Relaxed structures from a DFT study of cleavage through a sheet of Ni on Cu sites in the (111) plane of Cu (Fm-3m); 4.52 Ni per nm² or 1 per 4 primitive cells of the plane, neutral cell, cut between atomic planes 2.06 Å apart

They can include metastable forms, forms that only their symmetry keeps from distorting, and reference structures, such as a clean host or a free molecule. Many lattices were held, and may come from another functional. Learned potentials proposed many of the starting structures, and made any amorphous part.

A slab (27 Cu and 1 Ni atoms), relaxed in r2SCAN with the first 4 atoms held:
28
Lattice="5.0534 0 0 2.5267 4.3764 0 0 0 24.9" pbc="T T F"
Cu 1.264 0.729 12.439
Cu 3.791 0.729 12.439
Cu 2.527 2.917 12.439
Cu 5.054 2.917 12.439
Cu 1.264 0.729 6.289
Cu 3.791 0.729 6.288
Cu 2.528 2.917 6.288
Cu 5.054 2.917 6.288
Cu 2.527 1.458 8.332
Cu 5.054 1.458 8.332
Cu 3.791 3.647 8.332
Cu 6.317 3.647 8.333
Cu 0.001 0 10.383
Cu 2.527 0 10.383
Cu 1.264 2.188 10.383
Cu 3.791 2.188 10.382
Cu 2.529 1.459 14.496
Cu 5.052 1.459 14.496
Cu 3.791 3.645 14.496
Cu 6.317 3.647 14.501
Cu 0.003 0.001 16.555
Cu 2.525 0.001 16.555
Cu 1.264 2.186 16.555
Cu 3.791 2.188 16.559
Ni 1.264 0.729 18.521
Cu 3.791 0.728 18.597
Cu 2.526 2.918 18.597
Cu 5.055 2.918 18.597

A periodic cell of the crystal with a sheet of the guest (Cu27Ni), relaxed in r2SCAN with its height free:
{"group": "R-3m", "cell": {"a": 5.053, "c": 43.2}, "sites": [["Cu", "6c", 0, 0, 0.1428], ["Cu", "6c", 0, 0, 0.2858], ["Cu", "6c", 0, 0, 0.4284], ["Cu", "9e", 0, 0.5, 0], ["Cu", "18h", 0, 0.5, 0.1428], ["Cu", "18h", 0, 0.5, 0.4285], ["Cu", "18h", 0.0011, 0.5005, 0.714], ["Ni", "3a", 0, 0, 0]]}
